Relaxed structures: Imma Zn2SnO4(001) [spinel (100)] on Fd-3m Si(100)

2 cells of Zn2SnO4(001) on 5 of Si(100), with [1-10] along [01-3]; the film is strained by +1.5% and −2.6% in the plane and +0.8% along its normal. The learned potential PET-MAD placed the film on the substrate, for up to three pairs of terminations. DFT then relaxed up to 6 Å on each side of the interface, with the rest of the substrate held and the rest of the film rigid, and the same atoms of each slab alone.

The strained slab of Imma Zn2SnO4(001) [spinel (100)] alone (96 O, 24 Sn and 48 Zn atoms), relaxed in r2SCAN+rVV10:
168
Lattice="3.8403 7.6806 0 -7.6806 3.8403 0 0 0 38.4" pbc="T T F"
O 0.942 4.29 7.003
Zn -0.878 4.813 6.999
O -0.979 10.049 7.004
Zn -2.8 10.572 6.998
O -5.091 5.437 7.188
O 0.67 7.357 7.186
Zn -2.127 1.193 7.289
Zn -4.048 6.953 7.29
Zn 0.851 2.383 7.435
Zn -1.068 8.142 7.435
O -0.157 0.466 7.465
O -1.452 2.97 7.502
O -2.076 6.227 7.465
O -3.374 8.732 7.502
Zn -4.435 3.871 8.136
Zn 1.33 5.792 8.132
O 0.546 2.241 9.545
O -6.204 3.127 9.517
O -3.117 4.219 9.536
O -0.444 5.048 9.517
O 2.644 6.14 9.536
O -1.374 8.002 9.545
Sn -0.281 0.34 9.553
O -2.133 1.27 9.555
Sn -1.322 3.165 9.559
Sn -2.201 6.1 9.553
O -4.053 7.03 9.556
Sn -3.243 8.925 9.558
Zn -5.593 6.555 10.759
Zn 0.168 8.475 10.758
O -0.277 0.221 11.591
O -1.342 3.287 11.592
O -2.197 5.981 11.591
O -3.261 9.047 11.592
Zn -6.076 3.178 11.702
Zn -3.21 4.173 11.73
Zn -0.316 5.099 11.702
Zn 2.55 6.093 11.73
O -4.2 2.332 11.857
O 1.56 4.252 11.857
O -5.096 5.011 11.859
O 0.665 6.931 11.859
Zn -0.812 1.751 12.691
Zn -2.732 7.511 12.691
O -2.34 1.24 13.907
Sn -4.173 2.231 13.898
O 0.712 2.261 13.911
O -6.008 3.22 13.888
O -3.3 4.121 13.886
Sn 1.587 4.151 13.898
Sn -5.134 5.11 13.899
O -0.248 5.14 13.888
O 2.46 6.041 13.886
O -4.26 7 13.907
Sn 0.627 7.031 13.899
O -1.208 8.021 13.911
Zn -1.774 4.632 15.107
Zn -3.694 10.392 15.107
O -4.141 2.134 15.943
O 1.619 4.054 15.943
O -5.168 5.207 15.943
O 0.592 7.127 15.943
Zn -2.256 1.271 16.083
Zn 0.625 2.23 16.08
Zn -4.176 7.031 16.083
Zn -1.295 7.99 16.08
O -0.37 0.405 16.219
O -1.262 3.094 16.219
O -2.29 6.166 16.219
O -3.183 8.854 16.219
Zn -4.652 3.671 17.056
Zn 1.109 5.591 17.056
Sn -0.333 0.31 18.263
O -2.168 1.3 18.253
O 0.54 2.201 18.252
O -6.181 3.16 18.273
Sn -1.293 3.19 18.264
O -3.128 4.181 18.276
O -0.42 5.08 18.273
Sn -2.253 6.071 18.263
O 2.632 6.101 18.276
O -4.088 7.06 18.253
O -1.38 7.962 18.252
Sn -3.214 8.951 18.264
Zn -5.614 6.552 19.472
Zn 0.147 8.472 19.472
O -0.301 0.214 20.308
O -1.328 3.287 20.308
O -2.221 5.974 20.308
O -3.248 9.047 20.308
Zn -6.096 3.191 20.448
Zn -3.215 4.15 20.445
Zn -0.335 5.111 20.448
Zn 2.545 6.07 20.445
O -4.21 2.325 20.584
O 1.55 4.245 20.584
O -5.103 5.014 20.584
O 0.658 6.934 20.584
Zn -0.812 1.751 21.421
Zn -2.732 7.511 21.421
O -2.34 1.24 22.638
Sn -4.173 2.231 22.628
O 0.712 2.261 22.641
O -6.008 3.22 22.618
O -3.3 4.121 22.617
Sn 1.587 4.151 22.628
Sn -5.134 5.11 22.629
O -0.248 5.14 22.618
O 2.46 6.041 22.617
O -4.26 7 22.638
Sn 0.627 7.031 22.629
O -1.208 8.021 22.641
Zn -1.774 4.632 23.837
Zn -3.694 10.392 23.837
O -4.141 2.134 24.673
O 1.619 4.054 24.673
O -5.168 5.207 24.673
O 0.592 7.127 24.673
Zn -2.256 1.271 24.813
Zn 0.625 2.23 24.81
Zn -4.176 7.031 24.813
Zn -1.295 7.99 24.81
O -0.37 0.405 24.949
O -1.262 3.094 24.949
O -2.29 6.166 24.949
O -3.183 8.854 24.949
Zn -4.652 3.671 25.786
Zn 1.109 5.591 25.786
O -2.158 1.302 26.948
O 0.53 2.198 26.947
O -4.078 7.063 26.948
O -1.39 7.959 26.947
Sn -0.333 0.311 26.995
O -6.189 3.159 27.004
Sn -1.294 3.191 26.994
O -3.12 4.182 27.006
O -0.429 5.079 27.004
Sn -2.253 6.071 26.995
O 2.641 6.102 27.006
Sn -3.214 8.951 26.994
Zn -5.615 6.551 28.11
Zn 0.146 8.471 28.11
O -0.307 0.235 29.053
O -1.319 3.264 29.052
O -2.227 5.995 29.053
O -3.239 9.024 29.052
O -4.207 2.327 29.181
Zn -6.122 3.18 29.184
Zn -3.183 4.16 29.184
O 1.553 4.247 29.181
O -5.1 5.013 29.18
Zn -0.362 5.1 29.184
Zn 2.577 6.08 29.184
O 0.661 6.933 29.18
Zn -0.812 1.75 30.253
Zn -2.732 7.51 30.253
Sn -4.17 2.225 31.188
Sn 1.59 4.145 31.188
Sn -5.135 5.116 31.187
Sn 0.625 7.036 31.187
O -5.92 3.248 31.347
O -3.386 4.093 31.349
O -0.16 5.168 31.347
O 2.375 6.013 31.349
O -2.404 1.219 31.42
O 0.779 2.281 31.418
O -4.324 6.98 31.42
O -1.142 8.041 31.418

The interface (10 H, 96 O, 85 Si, 24 Sn and 48 Zn atoms), relaxed in r2SCAN+rVV10:
263
Lattice="3.8403 7.6806 0 -7.6806 3.8403 0 0 0 64" pbc="T T F"
H -1.918 1.659 6.978
H -5.758 5.5 6.978
H -1.918 5.5 6.978
H 1.923 5.5 6.978
H -1.918 9.34 6.978
H -5.766 3.691 8.128
H -1.926 3.691 8.128
H -5.766 7.531 8.128
H -1.926 7.531 8.128
H 1.915 7.531 8.128
Si -1.921 2.223 8.351
Si -5.761 6.063 8.351
Si -1.92 6.063 8.351
Si 1.92 6.063 8.351
Si -1.921 9.904 8.351
Si -0.001 1.895 9.643
Si -3.842 5.736 9.643
Si -0.001 5.736 9.643
Si -3.842 9.576 9.643
Si -0.001 9.576 9.643
Si -3.84 3.818 10.999
Si 0 3.818 10.999
Si -3.84 7.658 10.999
Si 0 7.658 10.999
Si -3.84 11.498 10.999
Si -5.761 3.842 12.355
Si -1.921 3.842 12.355
Si 1.92 3.842 12.355
Si -1.921 7.683 12.355
Si 1.92 7.683 12.355
Si -1.92 1.92 13.71
Si -5.76 5.76 13.71
Si -1.92 5.76 13.71
Si 1.92 5.76 13.71
Si -1.92 9.601 13.71
Si -3.84 1.92 15.067
Si 0 1.92 15.067
Si -3.84 5.76 15.067
Si 0 5.76 15.067
Si -3.84 9.601 15.067
Si 0 0 16.425
Si -3.84 3.84 16.425
Si 0 3.84 16.425
Si -3.84 7.681 16.425
Si 0 7.681 16.425
Si -5.76 3.84 17.783
Si -1.92 3.84 17.783
Si 1.92 3.84 17.783
Si -1.92 7.681 17.783
Si 1.92 7.681 17.783
Si -1.92 1.92 19.141
Si -5.76 5.76 19.141
Si -1.92 5.76 19.141
Si 1.92 5.76 19.141
Si -1.92 9.601 19.141
Si -3.84 1.92 20.498
Si 0 1.92 20.498
Si -3.84 5.76 20.498
Si 0 5.76 20.498
Si -3.84 9.601 20.498
Si 0 0 21.856
Si -3.84 3.84 21.856
Si 0 3.84 21.856
Si -3.84 7.681 21.856
Si 0 7.681 21.856
Si -5.76 3.84 23.214
Si -1.92 3.84 23.214
Si 1.92 3.84 23.214
Si -1.92 7.681 23.214
Si 1.92 7.681 23.214
Si -1.92 1.92 24.572
Si -5.76 5.76 24.572
Si -1.92 5.76 24.572
Si 1.92 5.76 24.572
Si -1.92 9.601 24.572
Si -0.007 1.983 25.901
Si -3.829 5.697 25.924
Si -3.847 9.545 25.932
Si 0.004 5.822 25.953
Si 0.003 9.59 25.95
Si -0.053 0.026 27.157
Si -3.843 3.802 27.336
Si 0.013 3.905 27.289
Si -3.791 7.572 27.298
Si 0.009 7.727 27.386
Si -5.869 3.82 28.542
Si -5.718 7.591 28.629
Si -1.908 3.841 28.687
Si 1.991 7.743 28.683
Si -1.912 7.648 28.772
Si 2.619 5.735 29.717
Si -2.674 9.66 29.841
Si -1.181 1.998 29.93
Si -6.411 5.647 29.876
Si -1.649 5.686 30.125
Sn 0.712 5.362 31.354
O -1.473 2.355 31.532
O -6.063 5.271 31.452
O -2.471 5.943 31.528
Sn -2.791 10.196 32.399
O 1.033 3.817 32.643
O -0.924 9.248 32.61
Sn 0.11 2.003 32.695
Sn -1.746 7.381 32.749
O 3.387 7.677 32.658
O -3.554 8.322 32.712
O 0.132 6.655 32.761
Zn -5.057 7.787 33.844
Zn -3.524 1.91 33.998
O -2.683 10.392 34.523
O 0.284 1.656 34.649
Zn 3.038 7.365 34.631
O -0.907 4.499 34.696
Zn 0.186 6.111 34.711
O -1.761 7.196 34.734
O -3.751 3.576 34.933
Zn -5.66 4.45 34.912
Zn -2.609 5.316 34.885
O 2.129 5.522 34.933
O -4.547 6.198 34.902
O 1.218 8.212 34.936
Zn -2.261 8.835 35.717
Zn -0.336 3.122 35.843
O 3.003 7.32 36.932
O -1.846 2.492 37.014
Sn -3.664 3.477 36.985
O 1.272 3.537 36.987
O -5.492 4.488 36.97
O -2.802 5.365 36.997
Sn 2.132 5.439 36.967
Sn -4.598 6.383 36.962
O 0.286 6.389 36.952
O -3.728 8.271 36.965
Sn 1.146 8.271 36.958
O -0.699 9.277 36.952
Zn -7.013 3.971 38.17
Zn -1.252 5.891 38.17
O -3.62 3.393 39.006
O 2.14 5.313 39.006
O -4.647 6.466 39.007
O 1.114 8.386 39.007
Zn -1.734 2.53 39.146
Zn 1.146 3.489 39.143
Zn -3.655 8.29 39.146
Zn -0.774 9.249 39.143
O 0.152 1.664 39.283
O -0.741 4.353 39.283
O -1.768 7.425 39.283
O -2.661 10.114 39.283
Zn -4.13 4.93 40.12
Zn 1.63 6.85 40.12
Sn 0.189 1.569 41.327
O -1.647 2.559 41.316
O 1.062 3.46 41.315
O -5.659 4.419 41.336
Sn -0.772 4.449 41.327
O -2.607 5.44 41.34
O 0.101 6.339 41.336
Sn -1.732 7.33 41.327
O 3.153 7.36 41.34
O -3.567 8.319 41.316
O -0.859 9.221 41.315
Sn -2.692 10.21 41.327
Zn -3.172 2.05 42.535
Zn -5.093 7.811 42.535
O 0.22 1.473 43.372
O -0.806 4.546 43.372
O -1.7 7.234 43.372
O -2.727 10.306 43.372
Zn -5.575 4.45 43.512
Zn -2.694 5.409 43.509
Zn 0.186 6.37 43.512
Zn 3.066 7.329 43.509
O -3.689 3.584 43.648
O 2.072 5.505 43.648
O -4.581 6.273 43.648
O 1.179 8.193 43.648
Zn -0.29 3.01 44.485
Zn -2.21 8.77 44.485
O -1.819 2.498 45.702
Sn -3.652 3.49 45.692
O 1.233 3.52 45.705
O -5.487 4.479 45.682
O -2.779 5.38 45.681
Sn 2.109 5.41 45.692
Sn -4.612 6.369 45.693
O 0.273 6.399 45.682
O 2.982 7.301 45.681
O -3.739 8.259 45.702
Sn 1.148 8.29 45.693
O -0.687 9.28 45.705
Zn -7.013 3.971 46.901
Zn -1.252 5.891 46.901
O -3.62 3.393 47.737
O 2.14 5.313 47.737
O -4.647 6.466 47.737
O 1.114 8.386 47.737
Zn -1.734 2.53 47.877
Zn 1.146 3.489 47.874
Zn -3.655 8.29 47.877
Zn -0.774 9.249 47.874
O 0.152 1.664 48.013
O -0.741 4.353 48.013
O -1.769 7.425 48.013
O -2.661 10.114 48.013
Zn -4.13 4.93 48.85
Zn 1.63 6.85 48.85
O -1.647 2.559 50.047
O 1.062 3.46 50.046
O -3.567 8.319 50.047
O -0.859 9.221 50.046
Sn 0.189 1.569 50.057
O -5.659 4.419 50.067
Sn -0.772 4.449 50.058
O -2.607 5.44 50.07
O 0.101 6.339 50.067
Sn -1.732 7.33 50.057
O 3.153 7.36 50.07
Sn -2.692 10.21 50.058
Zn -3.172 2.05 51.266
Zn -5.093 7.811 51.266
O 0.22 1.473 52.102
O -0.806 4.546 52.102
O -1.7 7.234 52.102
O -2.727 10.306 52.102
Zn -5.575 4.45 52.242
Zn -2.694 5.409 52.239
Zn 0.186 6.37 52.242
Zn 3.066 7.329 52.239
O -3.689 3.592 52.349
O 2.071 5.512 52.349
O -4.579 6.267 52.348
O 1.182 8.187 52.348
Zn -0.292 3.01 53.201
Zn -2.212 8.77 53.201
O -1.831 2.496 54.394
Sn -3.647 3.471 54.387
O 1.245 3.521 54.394
Sn 2.114 5.392 54.387
Sn -4.619 6.387 54.386
O -3.751 8.257 54.394
Sn 1.142 8.307 54.386
O -0.675 9.282 54.394
O -5.447 4.491 54.452
O -2.818 5.368 54.452
O 0.313 6.411 54.452
O 2.942 7.288 54.452
Zn -7.016 3.971 55.795
Zn -1.255 5.891 55.795
O -3.584 3.287 56.507
O 2.176 5.207 56.507
O -4.683 6.574 56.505
O 1.078 8.494 56.505
Zn -1.555 2.589 56.572
Zn 0.969 3.429 56.57
Zn -3.475 8.35 56.572
Zn -0.951 9.189 56.57
O 0.15 1.676 56.731
O -0.736 4.341 56.725
O -1.77 7.436 56.731
O -2.656 10.101 56.725
Zn -4.14 4.928 56.989
Zn 1.621 6.848 56.989

The strained slab of Imma Zn2SnO4(001) [spinel (100)] alone (96 O, 24 Sn and 48 Zn atoms), relaxed in r2SCAN+rVV10:
168
Lattice="3.8403 7.6806 0 -7.6806 3.8403 0 0 0 38.4" pbc="T T F"
O -1.569 2.579 6.984
O 1.008 3.438 6.984
O -5.734 4.39 7.038
O -2.507 5.468 7.038
O 0.025 6.311 7.038
O 3.254 7.386 7.038
O -3.491 8.339 6.984
O -0.91 9.199 6.984
Sn 0.198 1.574 7.199
Sn -0.759 4.443 7.2
Sn -1.723 7.336 7.199
Sn -2.679 10.203 7.199
Zn -3.16 2.049 8.158
Zn -5.082 7.809 8.158
O 0.23 1.476 9.203
Zn -5.532 4.458 9.216
O -0.792 4.542 9.203
Zn -2.71 5.4 9.216
Zn 0.229 6.379 9.216
O -1.69 7.237 9.203
Zn 3.05 7.319 9.216
O -2.712 10.302 9.203
O -3.665 3.563 9.347
O 2.095 5.483 9.347
O -4.576 6.295 9.347
O 1.184 8.215 9.347
Zn -0.281 3.009 10.295
Zn -2.201 8.77 10.295
O -1.82 2.496 11.441
Sn -3.64 3.49 11.403
O 1.259 3.522 11.441
O -5.465 4.481 11.387
O -2.776 5.378 11.387
Sn 2.12 5.41 11.403
Sn -4.6 6.369 11.403
O 0.295 6.401 11.387
O 2.985 7.298 11.387
O -3.74 8.256 11.441
Sn 1.16 8.289 11.403
O -0.661 9.283 11.441
Zn -7 3.97 12.608
Zn -1.24 5.891 12.608
O -3.608 3.393 13.444
O 2.153 5.313 13.444
O -4.634 6.465 13.444
O 1.126 8.386 13.444
Zn -1.722 2.53 13.584
Zn 1.159 3.489 13.581
Zn -3.642 8.29 13.584
Zn -0.761 9.249 13.581
O 0.164 1.664 13.72
O -0.728 4.353 13.72
O -1.756 7.424 13.72
O -2.648 10.113 13.72
Zn -4.118 4.93 14.557
Zn 1.643 6.85 14.557
Sn 0.201 1.569 15.764
O -1.634 2.558 15.754
O 1.074 3.46 15.753
O -5.646 4.418 15.774
Sn -0.76 4.449 15.765
O -2.594 5.44 15.777
O 0.114 6.339 15.774
Sn -1.719 7.33 15.764
O 3.166 7.36 15.777
O -3.554 8.319 15.754
O -0.846 9.22 15.753
Sn -2.68 10.21 15.765
Zn -3.16 2.05 16.973
Zn -5.08 7.811 16.973
O 0.233 1.473 17.809
O -0.794 4.545 17.809
O -1.687 7.233 17.809
O -2.714 10.306 17.809
Zn -5.562 4.45 17.949
Zn -2.681 5.409 17.946
Zn 0.198 6.37 17.949
Zn 3.079 7.329 17.946
O -3.676 3.584 18.085
O 2.084 5.504 18.085
O -4.569 6.273 18.085
O 1.192 8.193 18.085
Zn -0.278 3.01 18.922
Zn -2.198 8.77 18.922
O -1.806 2.498 20.139
Sn -3.639 3.49 20.129
O 1.246 3.52 20.142
O -5.474 4.479 20.119
O -2.766 5.38 20.118
Sn 2.121 5.41 20.129
Sn -4.6 6.369 20.13
O 0.286 6.399 20.119
O 2.994 7.3 20.118
O -3.726 8.259 20.139
Sn 1.161 8.289 20.13
O -0.674 9.28 20.142
Zn -7 3.97 21.338
Zn -1.24 5.891 21.338
O -3.608 3.393 22.174
O 2.153 5.313 22.174
O -4.634 6.465 22.174
O 1.126 8.386 22.174
Zn -1.722 2.53 22.314
Zn 1.159 3.489 22.311
Zn -3.642 8.29 22.314
Zn -0.761 9.249 22.311
O 0.164 1.664 22.451
O -0.728 4.353 22.451
O -1.756 7.424 22.451
O -2.648 10.113 22.451
Zn -4.118 4.93 23.288
Zn 1.643 6.85 23.288
Sn 0.201 1.569 24.494
O -1.634 2.558 24.484
O 1.074 3.46 24.483
O -5.646 4.418 24.504
Sn -0.76 4.449 24.495
O -2.594 5.44 24.507
O 0.114 6.339 24.504
Sn -1.719 7.33 24.494
O 3.166 7.36 24.507
O -3.554 8.319 24.484
O -0.846 9.22 24.483
Sn -2.68 10.21 24.495
Zn -3.16 2.05 25.703
Zn -5.08 7.811 25.703
O 0.233 1.473 26.539
O -0.794 4.545 26.54
O -1.687 7.233 26.539
O -2.714 10.306 26.54
Zn -5.562 4.45 26.68
Zn -2.681 5.409 26.676
Zn 0.198 6.37 26.68
Zn 3.079 7.329 26.676
O -3.676 3.592 26.787
O 2.084 5.512 26.787
O -4.566 6.266 26.786
O 1.195 8.186 26.786
Zn -0.279 3.009 27.639
Zn -2.2 8.77 27.639
O -1.818 2.496 28.831
Sn -3.634 3.471 28.824
O 1.258 3.521 28.831
Sn 2.126 5.391 28.824
Sn -4.606 6.386 28.823
O -3.738 8.256 28.831
Sn 1.154 8.307 28.823
O -0.662 9.282 28.831
O -5.435 4.491 28.89
O -2.806 5.367 28.889
O 0.326 6.411 28.89
O 2.955 7.288 28.889
Zn -7.003 3.97 30.233
Zn -1.242 5.891 30.233
O -3.572 3.286 30.944
O 2.189 5.207 30.944
O -4.67 6.573 30.942
O 1.09 8.493 30.942
Zn -1.543 2.589 31.009
Zn 0.981 3.429 31.007
Zn -3.463 8.349 31.009
Zn -0.939 9.189 31.007
O 0.163 1.676 31.168
O -0.723 4.341 31.162
O -1.757 7.436 31.168
O -2.643 10.101 31.162
Zn -4.127 4.928 31.426
Zn 1.634 6.848 31.426
